Relaxed point defects in TiSi2N4 (R-3)

Each is one defect in a periodic cell, named by the atoms that it adds and removes. Nearby atoms may have rearranged, and its site needn't be the most stable one. Unless it was free, the lattice is the bulk crystal's, which may come from another functional.

Si in place of one N atom (N47Si25Ti12, charge +5), loosely relaxed in r2SCAN:
84
Lattice="6.7514 3.8979 -6.0984 -6.7514 3.8979 -6.0984 0 7.7959 6.0984" pbc="T T T"
N -1.87 6.389 -9.909
N 2.197 6.941 -9.864
N -0.153 10.023 -9.908
Si -1.171 10.245 -8.462
Si -1.508 5.587 -8.378
Si 2.568 7.626 -8.342
N -2.221 8.871 -8.316
N 0.224 5.455 -8.216
N 2.045 9.217 -8.19
N -0.223 10.309 -7.052
N -2.022 6.45 -6.993
Si -2.647 8.044 -6.854
Si 1.471 10.148 -6.873
Si 1.161 5.312 -6.809
N 2.187 6.844 -6.76
Si 3.885 7.222 -6.184
N 4.444 5.49 -5.693
N -4.271 5.311 -5.511
N 0.104 13.048 -5.484
N -2.319 11.77 -5.386
Si -3.924 3.593 -5.31
Ti -1.876 5.556 -5.314
N 0.245 5.554 -5.305
N -2.032 8.651 -5.304
N 1.627 9.322 -5.317
Ti -1.043 10.371 -5.314
Si -1.602 13.353 -5.334
N -2.197 3.716 -5.161
Ti 1.132 7.51 -5.124
Ti 4.065 4.218 -3.87
N 2.207 3.887 -3.829
Si 1.071 5.17 -3.768
Ti -4.847 6.139 -3.804
N -4.434 7.943 -3.817
Si -2.706 8.09 -3.778
Si 1.609 10.173 -3.765
N 2.373 11.702 -3.83
Ti 1.098 13.112 -3.823
N 1.968 6.717 -3.662
N -2.287 6.355 -3.552
N -0.079 10.484 -3.602
N 4.493 7.677 -2.512
N 0.013 5.043 -2.407
N -2.185 9.006 -2.421
N 2.187 9.218 -2.448
Ti -0.973 2.401 -2.306
Si 2.763 7.591 -2.34
N -6.419 9.325 -2.29
Ti 5.17 9.48 -2.259
Ti -3.996 11.378 -2.306
Si -1.662 5.457 -2.191
Si -1.133 10.386 -2.246
N -2.141 11.783 -2.241
N -2.426 3.806 -1.845
Si 3.991 11.988 -0.864
Si 1.881 2.277 -0.817
Ti 1.113 5.326 -0.761
N 2.219 6.908 -0.817
N -4.566 7.791 -0.755
Ti -2.688 8.071 -0.786
Si -5.578 9.2 -0.755
Ti 1.627 10.028 -0.779
N 0.127 2.31 -0.677
N 2.389 3.923 -0.742
N -1.901 6.289 -0.715
N -0.271 10.238 -0.737
N 2.294 11.859 -0.725
N 4.659 10.444 -0.573
N -4.485 10.541 -0.592
Si -0.688 2.138 0.74
Si 2.725 7.61 0.715
Si -1.544 5.518 0.779
N 2.089 9.21 0.85
Si -1.112 10.185 0.774
N 0.127 5.162 0.905
N -2.13 8.808 0.86
N 2.188 6.737 2.093
N -2.056 6.345 2.167
Si -2.674 7.964 2.239
N -0.09 10.2 2.165
Si 1.181 5.351 2.282
Si 1.638 10.034 2.274
N -2.145 8.693 3.739
N 2.095 9.284 3.763

Si in place of one N atom (N47Si25Ti12, charge +7), loosely relaxed in r2SCAN:
84
Lattice="6.7514 3.8979 -6.0984 -6.7514 3.8979 -6.0984 0 7.7959 6.0984" pbc="T T T"
N 2.16 6.725 -10.065
N -1.841 6.436 -9.947
N -0.148 10.216 -9.908
Si 2.677 7.431 -8.661
Si -1.482 5.623 -8.453
Si -1.098 10.42 -8.464
N -1.929 8.836 -8.3
N 0.231 5.396 -8.248
N 1.435 8.317 -7.847
Si -0.369 8.145 -7.565
N -1.572 6.79 -7.027
N -0.187 9.897 -6.977
Si 0.657 4.559 -6.794
Si -2.76 8.162 -6.794
Si 1.565 9.836 -6.711
N 0.033 12.848 -5.593
N -4.485 5.279 -5.516
N 4.396 5.29 -5.535
Si -3.98 3.559 -5.424
Si -1.649 13.358 -5.359
N -2.261 3.837 -5.303
N 0.216 5.38 -5.314
Ti -1.709 5.637 -5.253
Si 5.693 6.483 -5.316
Ti 2.876 7.312 -5.285
N -2.178 8.819 -5.285
N -2.377 11.792 -5.289
N 4.632 7.873 -5.208
N 1.958 9.065 -5.236
Ti -1.094 10.452 -5.237
Ti 3.968 4.237 -3.912
N -4.447 7.963 -3.886
N 2.429 11.583 -3.932
Ti 1.054 12.854 -3.885
N 2.148 3.835 -3.838
Si 1.099 5.224 -3.803
Ti -4.928 6.198 -3.842
Si -2.713 8.169 -3.756
Si 1.695 10.009 -3.781
N -2.375 6.424 -3.569
N 2.341 6.501 -3.626
N 0.002 10.531 -3.625
N 0.004 5.215 -2.45
N -2.093 9.04 -2.372
N 2.18 9.102 -2.406
N 1.913 1.457 -2.277
Ti -1.098 2.568 -2.259
Si 2.802 7.493 -2.257
N -6.453 9.227 -2.324
Ti 5.165 9.551 -2.255
Ti -4.031 11.412 -2.267
N -2.528 3.979 -2.172
Si -1.688 5.547 -2.217
N 4.524 7.74 -2.245
Si -1.071 10.47 -2.239
N -2.149 11.852 -2.227
N -4.63 7.513 -0.948
Si 1.642 2.281 -0.785
N 2.384 3.848 -0.82
Ti 1.089 5.3 -0.799
Ti -2.724 8.095 -0.78
Si -5.595 9.019 -0.836
N 2.269 11.925 -0.782
Si 3.967 12.09 -0.802
N -1.938 6.336 -0.712
N 2.286 6.804 -0.748
Ti 2.048 10.009 -0.734
N -4.457 10.352 -0.66
N -0.101 10.651 -0.717
N -0.064 2.58 -0.615
N 4.405 10.388 -0.586
Si -1.495 5.602 0.795
Si 2.68 7.557 0.784
N -2.097 8.899 0.812
Si -1.111 10.325 0.763
N 0.205 5.355 0.857
N 1.991 9.137 0.913
N -1.937 6.471 2.197
N 2.223 6.724 2.199
Si -2.624 8.048 2.239
N -0.186 10.284 2.201
Si 1.167 5.377 2.267
Si 1.514 10.01 2.314
N -2.237 8.812 3.774

Si in place of one N atom (N47Si25Ti12, charge -1), loosely relaxed in r2SCAN:
84
Lattice="6.7514 3.8979 -6.0984 -6.7514 3.8979 -6.0984 0 7.7959 6.0984" pbc="T T T"
N -1.861 6.378 -9.905
Si -1.528 5.597 -8.371
Si 2.725 7.597 -8.446
Si -1.219 10.318 -8.445
N 0.168 5.389 -8.231
N -2.177 8.891 -8.245
N 2.323 6.621 -7.111
N -0.195 10.478 -7.132
N -2.007 6.461 -6.963
Si 1.485 10.095 -7.025
Si 1.212 5.334 -6.888
Si -2.688 8.041 -6.843
N 4.439 5.171 -5.518
N -4.584 5.262 -5.53
N 0.144 13.076 -5.502
Si 5.644 6.447 -5.371
N 4.662 7.857 -5.373
Si -3.963 3.65 -5.341
N -2.241 3.853 -5.296
N 0.395 5.411 -5.331
Ti -1.533 5.63 -5.312
Ti 2.947 7.082 -5.346
Si 1.295 8.725 -5.302
N -2.205 8.766 -5.338
Ti -0.943 10.254 -5.333
N -2.253 11.757 -5.326
Si -1.571 13.333 -5.325
N -4.53 2.971 -3.85
Ti -5.162 6.134 -3.904
N 2.183 3.808 -3.81
Ti 4.038 4.23 -3.808
Si 1.191 5.225 -3.781
N 6.415 6.272 -3.849
N -4.469 7.912 -3.832
Si -2.746 8.102 -3.82
N 2.368 11.652 -3.755
Ti 1.1 13.066 -3.808
N -2.104 6.485 -3.659
Si 1.556 10.119 -3.631
N 2.387 6.452 -3.549
N -0.108 10.635 -3.519
N -2.233 9.036 -2.455
N 0.11 5.242 -2.44
N 4.483 7.782 -2.356
N 1.873 1.468 -2.288
Ti -1.1 2.498 -2.274
N -2.317 3.965 -2.317
N -4.723 5.283 -2.302
Si -1.596 5.54 -2.295
Si 2.779 7.545 -2.264
N 2.079 9.136 -2.278
N -6.371 9.378 -2.3
Ti 5.206 9.538 -2.263
Ti -4.065 11.42 -2.267
Si -1.208 10.427 -2.246
N -2.229 11.822 -2.223
Si 1.643 2.294 -0.783
N 2.357 3.871 -0.772
Ti 1.145 5.343 -0.781
N -1.857 6.35 -0.768
N -4.526 7.766 -0.813
Ti -2.665 8.113 -0.783
Si -5.547 9.171 -0.766
N 2.255 11.759 -0.755
Si 3.972 11.955 -0.773
N 2.292 6.872 -0.728
Ti 1.525 9.997 -0.692
N -0.393 10.199 -0.722
N -0.064 2.552 -0.626
N 4.656 10.375 -0.586
N -4.449 10.504 -0.605
Si -1.494 5.56 0.752
Si 2.809 7.604 0.772
Si -1.219 10.271 0.793
N 0.222 5.381 0.889
N -2.222 8.879 0.916
N 2.045 9.149 0.922
N -1.999 6.418 2.152
N 2.274 6.736 2.151
N -0.18 10.25 2.159
Si 1.236 5.376 2.276
Si -2.694 7.989 2.298
Si 1.526 10.022 2.293
N -2.175 8.688 3.814

Si in place of one N atom (N47Si25Ti12, charge +2, atomic moments summing to 0.6 μB), loosely relaxed in r2SCAN:
84
Lattice="6.7514 3.8979 -6.0984 -6.7514 3.8979 -6.0984 0 7.7959 6.0984" pbc="T T T"
N -0.196 10 -9.933
Si -1.183 10.19 -8.524
Si -1.511 5.521 -8.39
N 0.193 5.316 -8.264
Si 2.695 7.63 -8.311
N -2.236 8.868 -8.295
N 2.037 9.211 -8.201
N -0.264 10.423 -7.133
N -1.99 6.432 -7.016
N 2.13 6.731 -6.962
Si 1.198 5.281 -6.883
Si -2.672 8.001 -6.874
Si 1.421 10.154 -6.927
N 4.599 4.875 -5.487
N -4.458 5.282 -5.516
N 0.134 13.091 -5.511
Si 5.749 6.146 -5.351
N 1.437 9.39 -5.358
N -2.266 11.703 -5.416
Si -1.572 13.28 -5.37
Si -3.916 3.646 -5.311
N -2.19 3.819 -5.262
N 0.359 5.504 -5.339
Ti -1.631 5.615 -5.324
Ti 1.741 7.49 -5.277
N -2.13 8.674 -5.346
Ti -1.009 10.252 -5.346
Si 4.171 7.756 -4.728
N -4.514 3.054 -3.773
N 2.169 3.801 -3.837
Ti 4.044 4.068 -3.824
Si 1.107 5.141 -3.784
Ti -5.023 6.071 -3.826
N -4.454 7.882 -3.836
Si -2.732 8.062 -3.811
Si 1.526 10.175 -3.794
N 2.335 11.69 -3.827
Ti 1.11 13.17 -3.832
N -1.872 14.05 -3.833
N -2.139 6.429 -3.623
N 2.021 6.574 -3.578
N -0.146 10.463 -3.592
N 4.44 7.659 -2.844
N -2.256 9.01 -2.451
N 2.126 9.179 -2.504
N 0.05 5.065 -2.413
Si 2.68 7.554 -2.358
N -6.352 9.366 -2.312
Ti 5.25 9.499 -2.311
Si -1.189 10.361 -2.253
Ti -4.035 11.393 -2.272
N 4.511 12.669 -2.257
Ti -1.086 2.54 -2.25
Si -1.624 5.514 -2.242
N -2.194 11.753 -2.218
N -2.361 3.961 -2.1
Si 1.694 2.258 -0.784
N 2.368 3.862 -0.774
Ti 1.17 5.31 -0.825
N -1.825 6.428 -0.764
N 2.286 6.918 -0.805
N -4.577 7.783 -0.777
Ti -2.731 8.163 -0.775
Si -5.549 9.206 -0.756
Ti 1.579 9.955 -0.783
N 2.26 11.737 -0.764
Si 3.98 11.893 -0.796
N -0.331 10.162 -0.74
N 4.613 10.258 -0.687
N -0.029 2.445 -0.626
N -4.426 10.505 -0.573
Si 2.78 7.597 0.732
Si -1.372 5.826 0.763
Si -1.16 10.239 0.788
N 0.255 5.369 0.871
N -2.231 8.903 0.907
N 2.063 9.157 0.875
N 2.288 6.725 2.118
N -1.902 6.56 2.215
N -0.163 10.213 2.173
Si 1.275 5.356 2.266
Si -2.734 8.09 2.324
Si 1.542 9.995 2.28
N 1.948 9.248 3.797

Si in place of one N atom (N47Si25Ti12, charge +4, atomic moments summing to 0.7 μB), loosely relaxed in r2SCAN:
84
Lattice="6.7514 3.8979 -6.0984 -6.7514 3.8979 -6.0984 0 7.7959 6.0984" pbc="T T T"
N -1.876 6.387 -9.907
N -0.224 10.089 -9.917
Si -1.519 5.58 -8.38
Si 2.565 7.627 -8.393
Si -1.196 10.258 -8.445
N -2.225 8.869 -8.308
N 0.199 5.397 -8.239
N 2.018 9.216 -8.216
N -0.228 10.323 -7.058
N -2.001 6.447 -6.984
N 2.186 6.761 -6.91
Si -2.649 8.034 -6.85
Si 1.462 10.149 -6.883
Si 1.162 5.287 -6.848
Si 3.814 7.179 -6.176
N 4.397 5.462 -5.697
N -4.333 5.314 -5.509
N 0.113 13.061 -5.492
N -2.295 11.758 -5.365
Si -3.92 3.623 -5.322
N 0.321 5.548 -5.308
Ti -1.754 5.586 -5.295
N -2.095 8.675 -5.305
N 1.62 9.373 -5.326
Ti -1.034 10.325 -5.308
Si -1.596 13.345 -5.327
N -2.189 3.752 -5.177
Ti 1.434 7.498 -5.135
Ti 4.066 4.228 -3.879
N -4.555 3.037 -3.804
N 2.216 3.855 -3.83
Si 1.099 5.159 -3.753
Ti -4.967 6.124 -3.828
N -4.439 7.912 -3.803
Si -2.71 8.067 -3.778
Si 1.591 10.174 -3.77
N 2.372 11.698 -3.821
Ti 1.095 13.107 -3.829
N -2.222 6.362 -3.553
N 2.04 6.618 -3.568
N -0.092 10.492 -3.592
N 4.488 7.702 -2.461
N 2.16 9.193 -2.463
N 0.014 4.995 -2.408
N -2.195 8.997 -2.422
N 2.038 1.484 -2.319
Ti -0.985 2.434 -2.297
Si 2.762 7.572 -2.313
N -6.402 9.336 -2.29
Ti 5.187 9.486 -2.251
Ti -4.012 11.388 -2.288
Si -1.646 5.45 -2.192
Si -1.148 10.383 -2.248
N -2.162 11.78 -2.234
N -2.451 3.828 -1.837
Si 3.987 11.971 -0.855
Si 1.822 2.28 -0.802
N 2.388 3.91 -0.754
Ti 1.138 5.323 -0.783
N 2.229 6.91 -0.782
N -4.563 7.792 -0.77
Ti -2.691 8.078 -0.787
Si -5.567 9.205 -0.754
Ti 1.615 9.995 -0.783
N 2.284 11.813 -0.754
N 0.079 2.38 -0.659
N -1.872 6.291 -0.712
N -0.288 10.223 -0.737
N 4.66 10.422 -0.576
N -4.463 10.534 -0.589
Si -0.827 2.383 0.738
Si 2.751 7.603 0.738
Si -1.468 5.577 0.783
Si -1.127 10.197 0.774
N 0.181 5.191 0.905
N -2.147 8.819 0.868
N 2.091 9.192 0.861
N 2.217 6.733 2.116
N -2.032 6.36 2.164
N -0.103 10.194 2.16
Si 1.218 5.348 2.295
Si -2.68 7.974 2.253
Si 1.623 10.023 2.272
N -2.149 8.698 3.752

Si in place of one N atom (N47Si25Ti12, charge +6, atomic moments summing to 0.6 μB), loosely relaxed in r2SCAN:
84
Lattice="6.7514 3.8979 -6.0984 -6.7514 3.8979 -6.0984 0 7.7959 6.0984" pbc="T T T"
N 2.205 6.724 -9.984
N -1.828 6.453 -9.941
N -0.209 10.24 -9.925
Si -1.457 5.639 -8.452
Si 2.688 7.335 -8.457
Si -1.137 10.465 -8.47
N -1.949 8.872 -8.301
N 0.248 5.385 -8.244
N 1.426 8.548 -8.04
Si -0.358 8.229 -7.617
N -1.523 6.83 -7.041
N -0.222 9.967 -6.979
Si 0.674 4.544 -6.798
Si -2.748 8.163 -6.792
Si 1.542 9.892 -6.741
N 0.037 12.877 -5.565
N -4.55 5.25 -5.478
N 4.403 5.269 -5.545
Si -3.977 3.561 -5.358
Ti 2.853 7.308 -5.355
N -2.257 3.857 -5.308
N 0.245 5.357 -5.313
Ti -1.661 5.652 -5.263
Si 5.664 6.495 -5.346
N 4.613 7.88 -5.258
N -2.207 8.831 -5.28
N 1.911 9.064 -5.285
N -2.384 11.799 -5.28
Si -1.645 13.361 -5.349
Ti -1.112 10.449 -5.227
Ti 3.968 4.252 -3.915
N -4.512 10.58 -3.894
N 2.423 11.567 -3.914
Ti 1.102 12.907 -3.872
N 2.161 3.803 -3.839
Si 1.129 5.205 -3.802
Ti -5.031 6.093 -3.805
N -4.456 7.88 -3.824
Si -2.73 8.151 -3.753
Si 1.668 9.999 -3.805
N 2.36 6.475 -3.653
N -2.241 6.456 -3.599
N -0.024 10.495 -3.629
N 0.056 5.202 -2.438
N -2.135 9.062 -2.369
N 2.128 9.079 -2.428
Ti -1.107 2.582 -2.271
Si 2.775 7.482 -2.284
N 4.49 7.78 -2.265
N -6.447 9.218 -2.305
Ti 5.175 9.572 -2.26
Ti -4.021 11.394 -2.254
N -2.471 4.005 -2.234
Si -1.642 5.548 -2.239
Si -1.084 10.47 -2.243
N -2.142 11.873 -2.22
N -4.623 7.568 -0.878
Si 1.632 2.254 -0.771
N 2.408 3.809 -0.81
Ti 1.107 5.261 -0.784
N 2.294 6.784 -0.758
Ti -2.717 8.091 -0.777
Si -5.593 9.05 -0.802
N 2.271 11.87 -0.778
Si 3.961 12.077 -0.809
N -1.903 6.346 -0.73
Ti 2.028 9.973 -0.742
N -0.111 10.642 -0.721
N -0.064 2.596 -0.621
N -4.472 10.39 -0.621
N 4.412 10.376 -0.588
Si -1.483 5.594 0.781
Si 2.678 7.533 0.787
N -2.108 8.906 0.817
Si -1.123 10.336 0.766
N 0.217 5.327 0.875
N 1.972 9.105 0.914
N -1.932 6.469 2.18
Si -2.632 8.043 2.239
N -0.183 10.284 2.191
Si 1.19 5.321 2.286
Si 1.511 9.986 2.316
N -2.227 8.797 3.774
N 1.901 9.227 3.83
